Relaxed structures from a DFT study of Pd at the coincidence interface of Cu(111) with bcc Ta(110)

They can include metastable forms and reference structures, such as a clean host or a free molecule. Learned potentials proposed many of the starting structures, and made any amorphous part.

A periodic cell (Cu97PdTa40), relaxed in r2SCAN with the first 24 atoms held:
138
Lattice="7.5846 4.379 0 -2.5282 8.7579 0 0.9129 1.7468 23.9855" pbc="T T T"
Ta 0.338 3.872 20.048
Ta 3.619 4.77 20.002
Ta 6.896 5.652 20.015
Ta 4.634 7.392 20.05
Ta -0.975 8.268 20.037
Ta 0.043 10.903 19.997
Ta 3.338 11.817 20.033
Ta 1.357 6.507 20.109
Ta 2.33 9.189 20.098
Ta 5.619 10.016 20.083
Cu 1.108 2.26 22.237
Cu 2.27 4.449 22.222
Cu 5.094 4.63 22.236
Cu 1.385 11.192 22.22
Cu 3.554 6.615 22.31
Cu 6.22 6.824 22.319
Cu 0.084 9.008 22.298
Cu 5.026 13.202 22.303
Cu 4.904 8.844 22.408
Cu 3.815 10.988 22.425
Cu 6.289 11.154 22.401
Cu 7.389 9.021 22.455
Cu 1.112 6.769 22.619
Cu 2.482 8.844 22.604
Cu 2.809 2.082 0.334
Cu 0.252 2.036 0.409
Cu 4.066 4.24 0.4
Cu 6.591 4.229 0.389
Cu -0.97 8.664 0.374
Cu 2.807 10.805 0.414
Cu 1.524 4.202 0.498
Cu 5.312 6.412 0.501
Cu 1.533 8.643 0.504
Cu 4.077 8.593 0.509
Cu 5.353 10.832 0.453
Cu -1.028 4.235 0.589
Cu 2.805 6.374 0.551
Cu 0.249 6.454 0.6
Cu 1.558 1.331 2.461
Cu 0.271 3.489 2.549
Cu 2.82 3.504 2.494
Cu 5.345 3.506 2.476
Cu 4.065 5.675 2.549
Cu 6.608 5.687 2.499
Cu 1.536 10.089 2.506
Cu 4.056 10.067 2.518
Cu 5.342 12.275 2.483
Cu -1.024 5.692 2.6
Cu 1.519 5.674 2.585
Cu 0.253 7.902 2.567
Cu 2.776 7.871 2.558
Cu 5.301 7.863 2.584
Cu 0.294 0.58 4.543
Cu 1.557 2.774 4.556
Cu 4.082 2.773 4.559
Cu 0.246 4.945 4.629
Cu 2.797 4.953 4.599
Cu 5.34 4.955 4.555
Cu -1.015 7.143 4.631
Cu 1.503 7.133 4.63
Cu 4.026 7.138 4.617
Cu 6.586 7.142 4.585
Cu 0.269 9.342 4.593
Cu 2.782 9.319 4.597
Cu 5.294 9.317 4.643
Cu 4.072 11.509 4.552
Cu 2.819 2.04 6.626
Cu 0.307 2.052 6.574
Cu 1.526 4.237 6.643
Cu 4.075 4.233 6.617
Cu 6.608 4.179 6.564
Cu 5.293 6.428 6.6
Cu 2.803 10.754 6.624
Cu 0.238 6.396 6.711
Cu 2.76 6.407 6.694
Cu -1.001 8.593 6.675
Cu 1.515 8.571 6.683
Cu 4.023 8.58 6.728
Cu 6.568 8.587 6.692
Cu 5.305 10.757 6.707
Cu 2.786 3.539 8.647
Pd 6.604 5.671 8.627
Cu 2.792 12.172 8.616
Cu 0.288 3.527 8.714
Cu 4.034 5.716 8.7
Cu 1.531 10.004 8.688
Cu -0.97 10.081 8.68
Cu -0.995 5.676 8.803
Cu 1.518 5.68 8.801
Cu 0.256 7.851 8.779
Cu 5.322 7.908 8.786
Cu 4.028 10.008 8.833
Cu 5.309 12.185 8.754
Cu 2.775 7.835 8.868
Cu 5.315 4.82 10.627
Cu 1.446 11.504 10.592
Cu 1.584 2.819 10.779
Cu 6.675 7.019 10.8
Cu 0.132 9.392 10.761
Cu 5.251 13.643 10.836
Cu 0.283 4.848 10.897
Cu 2.924 5.049 10.856
Cu -1.061 7.196 10.873
Cu 4.231 7.206 10.942
Cu 5.394 9.393 10.936
Cu 3.895 11.415 10.919
Cu 1.417 7.051 10.974
Cu 2.604 9.238 10.988
Ta 0.936 1.721 13.12
Ta 1.931 4.339 13.147
Ta 5.29 5.291 13.1
Ta 1.783 11.361 13.094
Ta -0.29 6.12 13.182
Ta 2.95 6.963 13.191
Ta 6.263 7.917 13.164
Ta 0.743 8.719 13.162
Ta 3.993 9.595 13.196
Ta 5.022 12.225 13.166
Ta 0.331 3.918 15.447
Ta 3.619 4.782 15.404
Ta 6.901 5.676 15.414
Ta -0.935 8.288 15.441
Ta 0.08 10.911 15.39
Ta 3.361 11.801 15.43
Ta 1.343 6.538 15.48
Ta 4.615 7.412 15.461
Ta 2.354 9.168 15.475
Ta 5.63 10.044 15.475
Ta 0.96 1.715 17.721
Ta 1.971 4.346 17.736
Ta 5.247 5.22 17.721
Ta 1.706 11.348 17.724
Ta -0.305 6.086 17.8
Ta 2.97 6.978 17.785
Ta 6.261 7.843 17.764
Ta 0.702 8.717 17.775
Ta 3.982 9.605 17.796
Ta 5.002 12.227 17.751

A periodic cell (Cu97PdTa40), relaxed in r2SCAN with the first 24 atoms held:
138
Lattice="7.5846 4.379 0 -2.5282 8.7579 0 0.9129 1.7468 23.9855" pbc="T T T"
Ta 0.338 3.872 20.048
Ta 3.619 4.77 20.002
Ta 6.896 5.652 20.015
Ta 4.634 7.392 20.05
Ta -0.975 8.268 20.037
Ta 0.043 10.903 19.997
Ta 3.338 11.817 20.033
Ta 1.357 6.507 20.109
Ta 2.33 9.189 20.098
Ta 5.619 10.016 20.083
Cu 1.108 2.26 22.237
Cu 2.27 4.449 22.222
Cu 5.094 4.63 22.236
Cu 1.385 11.192 22.22
Cu 3.554 6.615 22.31
Cu 6.22 6.824 22.319
Cu 0.084 9.008 22.298
Cu 5.026 13.202 22.303
Cu 4.904 8.844 22.408
Cu 3.815 10.988 22.425
Cu 6.289 11.154 22.401
Cu 7.389 9.021 22.455
Cu 1.112 6.769 22.619
Cu 2.482 8.844 22.604
Cu 2.803 2.097 0.336
Cu 0.246 2.052 0.413
Cu 6.584 4.245 0.392
Cu 4.059 4.256 0.402
Cu -0.976 8.68 0.374
Cu 2.801 10.822 0.413
Cu 1.519 4.218 0.502
Cu 5.307 6.428 0.504
Cu 4.072 8.61 0.513
Cu 1.528 8.658 0.501
Cu 5.346 10.849 0.454
Cu -1.034 4.25 0.589
Cu 2.801 6.392 0.554
Cu 0.242 6.471 0.596
Cu 1.545 1.36 2.467
Cu 2.808 3.532 2.498
Cu 5.332 3.535 2.481
Cu 6.597 5.716 2.507
Cu 1.525 10.117 2.504
Cu 4.044 10.101 2.522
Cu 5.329 12.305 2.488
Cu 0.26 3.518 2.553
Cu -1.035 5.723 2.594
Cu 1.508 5.706 2.582
Cu 4.056 5.705 2.554
Cu 0.242 7.932 2.563
Cu 2.767 7.902 2.561
Cu 5.291 7.893 2.588
Cu 0.275 0.623 4.556
Cu 1.535 2.812 4.568
Cu 4.059 2.811 4.562
Cu 0.23 4.992 4.622
Cu 2.777 4.995 4.595
Cu 5.324 4.996 4.564
Cu -1.03 7.186 4.628
Cu 1.49 7.178 4.628
Cu 4.018 7.179 4.625
Cu 6.571 7.183 4.594
Cu 0.254 9.383 4.593
Cu 2.768 9.364 4.6
Cu 5.277 9.367 4.635
Cu 4.052 11.561 4.565
Cu 0.263 2.091 6.609
Cu 2.784 2.083 6.638
Cu 1.5 4.284 6.636
Cu 4.045 4.277 6.61
Cu 6.583 4.263 6.598
Cu 5.295 6.467 6.628
Cu 2.779 10.814 6.631
Cu 0.222 6.453 6.706
Cu 2.744 6.459 6.686
Cu -1.021 8.645 6.675
Cu 1.499 8.632 6.687
Cu 4.008 8.635 6.718
Cu 6.544 8.651 6.673
Cu 5.278 10.822 6.703
Cu 5.302 3.504 8.607
Cu 2.748 3.589 8.643
Cu 6.578 5.731 8.604
Cu 1.48 1.368 8.699
Cu 0.244 3.561 8.682
Cu 4.029 5.766 8.67
Cu 5.303 7.93 8.743
Cu 1.501 10.087 8.704
Cu 5.254 12.287 8.735
Cu -1.029 5.736 8.782
Cu 1.494 5.738 8.788
Cu 0.244 7.927 8.774
Cu 2.761 7.902 8.844
Cu 4.007 10.079 8.828
Cu 3.957 2.872 10.607
Cu 5.319 4.945 10.55
Cu 6.631 7.097 10.697
Cu 1.534 2.886 10.767
Cu 2.911 5.097 10.839
Cu 0.148 9.524 10.789
Cu 5.19 13.762 10.816
Cu 0.274 4.906 10.87
Cu 4.193 7.245 10.923
Cu 5.355 9.379 10.895
Cu 3.844 11.486 10.931
Cu 1.49 7.101 10.954
Pd -1.065 7.275 10.973
Cu 2.601 9.307 10.978
Ta 0.98 1.68 13.113
Ta 1.955 4.309 13.129
Ta 5.265 5.237 13.068
Ta 6.289 7.872 13.128
Ta 1.78 11.307 13.099
Ta -0.278 6.086 13.201
Ta 2.969 6.941 13.195
Ta 0.76 8.684 13.175
Ta 4.023 9.573 13.185
Ta 5.002 12.218 13.19
Ta 0.336 3.895 15.429
Ta 3.625 4.757 15.401
Ta 6.904 5.652 15.399
Ta 0.087 10.887 15.394
Ta 3.363 11.778 15.44
Ta 1.358 6.513 15.487
Ta 4.634 7.391 15.45
Ta -0.925 8.265 15.45
Ta 2.371 9.145 15.475
Ta 5.637 10.02 15.478
Ta 0.962 1.705 17.719
Ta 1.973 4.335 17.73
Ta 5.25 5.211 17.718
Ta 1.709 11.338 17.723
Ta -0.302 6.074 17.801
Ta 2.978 6.968 17.783
Ta 6.267 7.83 17.755
Ta 0.708 8.707 17.778
Ta 3.992 9.595 17.795
Ta 5.005 12.219 17.756

A slab (Cu98PdTa40), relaxed in r2SCAN with the first 24 atoms held:
139
Lattice="7.5846 4.379 0 -2.5282 8.7579 0 0 0 34.55" pbc="T T F"
Ta 2.571 2.145 13.294
Ta 0.338 3.872 13.345
Ta 3.619 4.77 13.299
Ta 6.896 5.652 13.312
Ta 4.634 7.392 13.348
Ta -0.975 8.268 13.334
Ta 3.338 11.817 13.331
Ta 1.357 6.507 13.406
Ta 2.33 9.189 13.396
Ta 5.619 10.016 13.38
Cu 1.108 2.26 15.534
Cu 3.913 2.434 15.518
Cu 2.27 4.449 15.52
Cu 5.094 4.63 15.534
Cu 7.554 4.444 15.601
Cu 3.554 6.615 15.607
Cu 6.22 6.824 15.617
Cu 0.084 9.008 15.596
Cu -1.296 6.775 15.698
Cu 4.904 8.844 15.705
Cu 3.815 10.988 15.722
Cu -0.196 4.642 15.753
Cu 1.112 6.769 15.916
Cu 2.482 8.844 15.901
Pd 6.889 5.645 4.603
Ta 6.264 7.789 6.446
Ta 4.988 12.263 6.445
Ta 1.024 1.734 6.478
Ta 4.212 2.542 6.499
Ta 1.981 4.373 6.499
Ta 5.169 5.182 6.479
Ta -0.353 6.069 6.49
Ta 2.967 6.987 6.509
Ta 0.697 8.686 6.508
Ta 4.019 9.604 6.491
Ta 2.609 2.143 8.743
Ta 0.314 3.898 8.712
Ta 3.584 4.773 8.744
Ta 6.89 5.649 8.701
Ta 1.316 6.524 8.737
Ta 4.617 7.402 8.725
Ta -0.951 8.271 8.723
Ta 2.351 9.149 8.735
Ta 5.626 10.026 8.73
Ta 3.353 11.777 8.709
Ta 0.955 1.704 11.028
Ta 4.236 2.577 11.036
Ta 1.957 4.343 11.039
Ta 5.24 5.214 11.03
Ta 4.999 12.22 11.05
Ta -0.317 6.076 11.086
Ta 2.968 6.977 11.075
Ta 6.254 7.832 11.06
Ta 0.699 8.7 11.073
Ta 3.986 9.597 11.079
Cu 3.726 3.844 17.624
Cu -0.077 1.615 17.683
Cu 2.477 1.67 17.66
Cu 1.169 3.799 17.704
Cu 6.256 3.813 17.702
Cu 4.982 6.001 17.691
Cu -1.31 8.219 17.736
Cu 2.443 5.965 17.789
Cu 3.728 8.139 17.84
Cu 6.231 8.173 17.793
Cu 2.457 10.407 17.786
Cu 5 10.359 17.796
Cu -0.106 5.995 17.875
Cu 1.171 8.217 17.881
Cu 1.206 0.915 19.778
Cu -0.061 3.08 19.808
Cu 2.473 3.103 19.762
Cu 4.987 3.108 19.794
Cu 3.735 5.273 19.797
Cu 6.261 5.281 19.781
Cu 1.183 9.68 19.844
Cu 3.709 9.65 19.846
Cu 4.983 11.851 19.805
Cu -1.354 5.256 19.876
Cu 1.191 5.26 19.85
Cu 2.446 7.449 19.873
Cu 4.988 7.444 19.851
Cu -0.093 7.468 19.877
Cu 1.206 2.369 21.861
Cu 3.724 2.378 21.875
Cu -0.074 4.544 21.906
Cu 2.465 4.552 21.878
Cu 4.995 4.56 21.868
Cu 7.521 4.559 21.862
Cu -1.351 6.739 21.908
Cu 1.181 6.734 21.917
Cu 3.719 6.733 21.902
Cu 6.258 6.739 21.886
Cu -0.078 8.94 21.895
Cu 2.446 8.931 21.907
Cu 4.971 8.922 21.912
Cu 3.717 11.126 21.881
Cu -0.063 1.63 23.94
Cu 2.46 1.635 23.946
Cu 1.197 3.817 23.949
Cu 3.727 3.823 23.945
Cu 6.253 3.822 23.94
Cu -0.08 6.004 23.968
Cu 2.454 6.003 23.961
Cu 4.988 6.007 23.953
Cu -1.339 8.199 23.954
Cu 1.185 8.196 23.966
Cu 3.712 8.192 23.966
Cu 6.245 8.193 23.962
Cu 2.454 10.39 23.953
Cu 4.976 10.385 23.962
Cu 1.193 0.904 26.007
Cu -0.072 3.091 26.009
Cu 2.458 3.094 26.008
Cu 4.986 3.094 26.007
Cu -1.343 5.279 26.021
Cu 1.188 5.279 26.017
Cu 3.72 5.282 26.013
Cu 6.251 5.282 26.005
Cu -0.078 7.47 26.02
Cu 2.45 7.468 26.021
Cu 4.98 7.469 26.018
Cu 1.189 9.662 26.014
Cu 3.714 9.659 26.018
Cu 4.981 11.85 26.012
Cu 1.192 2.366 28.049
Cu 4.984 4.556 28.05
Cu 3.719 2.367 28.052
Cu -0.076 4.553 28.057
Cu 2.455 4.555 28.054
Cu 7.511 4.556 28.05
Cu -1.341 6.744 28.06
Cu 1.187 6.743 28.062
Cu 3.716 6.743 28.059
Cu 6.247 6.744 28.052
Cu -0.075 8.934 28.056
Cu 2.451 8.933 28.06
Cu 4.979 8.933 28.061
Cu 3.717 11.124 28.055

A slab (Cu97PdTa40), relaxed in r2SCAN with the first 24 atoms held:
138
Lattice="7.5846 4.379 0 -2.5282 8.7579 0 0 0 34.55" pbc="T T F"
Ta 2.571 2.145 13.294
Ta 0.338 3.872 13.345
Ta 3.619 4.77 13.299
Ta 6.896 5.652 13.312
Ta 4.634 7.392 13.348
Ta -0.975 8.268 13.334
Ta 3.338 11.817 13.331
Ta 1.357 6.507 13.406
Ta 2.33 9.189 13.396
Ta 5.619 10.016 13.38
Cu 1.108 2.26 15.534
Cu 3.913 2.434 15.518
Cu 2.27 4.449 15.52
Cu 5.094 4.63 15.534
Cu 7.554 4.444 15.601
Cu 3.554 6.615 15.607
Cu 6.22 6.824 15.617
Cu 0.084 9.008 15.596
Cu -1.296 6.775 15.698
Cu 4.904 8.844 15.705
Cu 3.815 10.988 15.722
Cu -0.196 4.642 15.753
Cu 1.112 6.769 15.916
Cu 2.482 8.844 15.901
Ta 0.951 1.711 6.494
Ta 4.236 2.576 6.497
Ta 1.959 4.342 6.498
Ta 5.245 5.206 6.495
Ta -0.32 6.086 6.51
Ta 2.972 6.966 6.509
Ta 6.254 7.838 6.503
Ta 0.695 8.709 6.507
Ta 3.988 9.589 6.51
Ta 4.999 12.216 6.502
Ta 2.593 2.144 8.711
Ta 0.313 3.9 8.725
Ta 3.602 4.774 8.712
Ta 6.89 5.649 8.712
Ta 1.326 6.526 8.744
Ta 4.612 7.402 8.734
Ta -0.944 8.272 8.731
Ta 2.342 9.149 8.742
Ta 5.626 10.026 8.744
Ta 3.355 11.776 8.721
Ta 0.956 1.706 11.03
Ta 4.231 2.579 11.036
Ta 1.962 4.342 11.04
Ta 5.24 5.212 11.033
Ta -0.312 6.076 11.094
Ta 2.966 6.973 11.077
Ta 6.252 7.835 11.064
Ta 0.702 8.704 11.075
Ta 3.981 9.598 11.087
Ta 5.002 12.217 11.054
Cu 3.727 3.844 17.625
Cu -0.077 1.616 17.683
Cu 2.477 1.67 17.659
Cu 1.169 3.8 17.704
Cu 6.256 3.814 17.702
Cu 4.982 6.002 17.69
Cu -1.31 8.219 17.735
Cu 2.443 5.965 17.789
Cu 3.728 8.14 17.841
Cu 6.232 8.174 17.793
Cu 2.457 10.407 17.786
Cu 5.001 10.359 17.796
Cu -0.106 5.996 17.875
Cu 1.172 8.217 17.881
Cu 1.206 0.915 19.777
Cu -0.06 3.08 19.81
Cu 2.473 3.103 19.762
Cu 4.987 3.108 19.794
Cu 3.735 5.274 19.797
Cu 6.262 5.282 19.782
Cu 1.182 9.68 19.844
Cu 3.709 9.651 19.847
Cu 4.983 11.852 19.806
Cu -1.353 5.257 19.876
Cu 1.192 5.261 19.851
Cu 2.447 7.449 19.874
Cu 4.989 7.445 19.851
Cu -0.092 7.469 19.877
Cu 1.208 2.368 21.863
Cu 3.725 2.378 21.874
Cu -0.073 4.544 21.906
Cu 2.468 4.552 21.878
Cu 4.997 4.56 21.867
Cu 7.522 4.56 21.862
Cu -1.351 6.738 21.907
Cu 1.182 6.734 21.918
Cu 3.721 6.734 21.904
Cu 6.259 6.739 21.887
Cu -0.078 8.938 21.897
Cu 2.447 8.931 21.906
Cu 4.973 8.923 21.911
Cu 3.718 11.126 21.881
Cu -0.063 1.629 23.942
Cu 2.463 1.633 23.948
Cu 1.199 3.816 23.947
Cu 3.73 3.821 23.947
Cu 6.254 3.822 23.942
Cu -0.082 6.003 23.97
Cu 2.455 6.003 23.959
Cu 4.99 6.005 23.953
Cu -1.341 8.197 23.957
Cu 1.185 8.197 23.967
Cu 3.714 8.195 23.968
Cu 6.245 8.195 23.963
Cu 2.454 10.39 23.953
Cu 4.976 10.385 23.964
Cu 1.196 0.908 26.006
Cu -0.073 3.093 26.006
Cu 2.459 3.097 26.004
Cu 4.983 3.098 26.01
Cu -1.344 5.281 26.028
Cu 1.187 5.279 26.011
Cu 3.72 5.284 26.008
Cu 6.254 5.279 26.011
Cu -0.075 7.472 26.02
Cu 2.45 7.469 26.015
Cu 4.983 7.467 26.016
Cu 1.194 9.666 26.02
Cu 3.716 9.653 26.02
Cu 4.988 11.854 26.016
Cu 1.19 2.377 28.048
Cu -0.048 0.212 28.064
Cu 3.679 2.372 28.064
Cu -0.07 4.55 28.058
Cu 2.45 4.561 28.052
Cu 4.963 4.592 28.062
Cu -1.296 6.745 28.074
Cu 1.193 6.736 28.059
Cu 3.714 6.746 28.057
Cu 6.252 6.742 28.053
Cu -0.071 8.937 28.059
Cu 2.434 8.9 28.073
Cu 5.002 8.897 28.075
Pd 3.719 11.125 28.16

A slab (Cu97PdTa40), relaxed in r2SCAN with the first 24 atoms held:
138
Lattice="7.5846 4.379 0 -2.5282 8.7579 0 0 0 34.55" pbc="T T F"
Ta 2.571 2.145 13.294
Ta 0.338 3.872 13.345
Ta 3.619 4.77 13.299
Ta 6.896 5.652 13.312
Ta 4.634 7.392 13.348
Ta -0.975 8.268 13.334
Ta 3.338 11.817 13.331
Ta 1.357 6.507 13.406
Ta 2.33 9.189 13.396
Ta 5.619 10.016 13.38
Cu 1.108 2.26 15.534
Cu 3.913 2.434 15.518
Cu 2.27 4.449 15.52
Cu 5.094 4.63 15.534
Cu 7.554 4.444 15.601
Cu 3.554 6.615 15.607
Cu 6.22 6.824 15.617
Cu 0.084 9.008 15.596
Cu -1.296 6.775 15.698
Cu 4.904 8.844 15.705
Cu 3.815 10.988 15.722
Cu -0.196 4.642 15.753
Cu 1.112 6.769 15.916
Cu 2.482 8.844 15.901
Ta 0.951 1.711 6.492
Ta 4.236 2.576 6.495
Ta 1.959 4.341 6.496
Ta 5.245 5.206 6.492
Ta -0.32 6.085 6.507
Ta 2.973 6.966 6.507
Ta 6.254 7.837 6.5
Ta 0.695 8.709 6.505
Ta 3.989 9.589 6.509
Ta 5 12.217 6.499
Ta 2.593 2.144 8.709
Ta 0.313 3.9 8.723
Ta 3.602 4.774 8.71
Ta 6.891 5.649 8.71
Ta 1.326 6.525 8.742
Ta 4.612 7.402 8.732
Ta -0.944 8.272 8.73
Ta 2.342 9.149 8.74
Ta 5.627 10.026 8.742
Ta 3.355 11.776 8.719
Ta 0.956 1.706 11.029
Ta 4.231 2.579 11.035
Ta 1.962 4.342 11.038
Ta 5.241 5.212 11.031
Ta -0.312 6.076 11.093
Ta 2.967 6.973 11.075
Ta 6.252 7.835 11.063
Ta 0.702 8.704 11.074
Ta 3.981 9.598 11.085
Ta 5.002 12.217 11.053
Cu 3.726 3.843 17.625
Cu -0.076 1.615 17.683
Cu 2.476 1.67 17.661
Cu 1.169 3.799 17.703
Cu 6.256 3.813 17.702
Cu 4.982 6.001 17.69
Cu -1.311 8.218 17.738
Cu 2.444 5.965 17.788
Cu 3.728 8.139 17.839
Cu 6.231 8.174 17.792
Cu 2.456 10.407 17.785
Cu 5 10.36 17.797
Cu -0.106 5.996 17.875
Cu 1.17 8.217 17.881
Cu 1.204 0.914 19.782
Cu -0.06 3.081 19.808
Cu 2.471 3.103 19.765
Cu 4.987 3.105 19.796
Cu 3.736 5.272 19.796
Cu 6.262 5.28 19.781
Cu 4.989 7.445 19.849
Cu 1.18 9.68 19.844
Cu 3.708 9.65 19.845
Cu 4.983 11.851 19.811
Cu -1.353 5.259 19.877
Cu 1.193 5.261 19.851
Cu 2.446 7.449 19.872
Cu -0.092 7.467 19.881
Cu 1.204 2.37 21.867
Cu 3.721 2.376 21.879
Cu -0.069 4.547 21.905
Cu 2.468 4.553 21.882
Cu 4.997 4.554 21.867
Cu 7.519 4.558 21.87
Cu -1.351 6.738 21.916
Cu 1.185 6.735 21.922
Cu 3.72 6.731 21.898
Cu 6.26 6.738 21.883
Cu -0.081 8.938 21.9
Cu 2.442 8.932 21.902
Cu 4.972 8.923 21.909
Cu 3.718 11.121 21.887
Cu 3.725 3.817 23.949
Cu 6.255 3.814 23.948
Cu 4.99 5.984 23.934
Cu 3.694 8.201 23.944
Cu 6.265 8.201 23.942
Cu -0.065 1.631 23.952
Cu 2.454 1.632 23.955
Cu 1.203 3.82 23.956
Cu -0.075 6.009 23.977
Cu 2.458 6.006 23.971
Cu -1.343 8.198 23.965
Cu 1.179 8.2 23.971
Cu 2.45 10.391 23.958
Cu 4.977 10.379 23.974
Cu 1.197 0.903 26.023
Cu -0.036 3.09 26.028
Cu 2.459 3.089 26.022
Cu 4.983 3.097 26.019
Cu -1.324 5.313 26.041
Cu 1.188 5.281 26.031
Cu 3.698 5.251 26.031
Cu 6.27 5.252 26.023
Cu -0.082 7.477 26.035
Cu 2.411 7.471 26.038
Cu 1.185 9.667 26.024
Cu 3.696 9.695 26.036
Cu 4.984 11.853 26.029
Pd 4.978 7.472 26.05
Cu 1.199 2.363 28.078
Cu 3.723 2.369 28.066
Cu 2.447 4.549 28.079
Cu -0.078 4.553 28.081
Cu 4.982 4.56 28.071
Cu 7.519 4.557 28.079
Cu 1.177 6.74 28.088
Cu 3.683 6.728 28.128
Cu 6.275 6.729 28.123
Cu -1.341 6.753 28.09
Cu -0.069 8.937 28.073
Cu 2.451 8.937 28.078
Cu 4.977 8.97 28.129
Cu 3.716 11.138 28.082
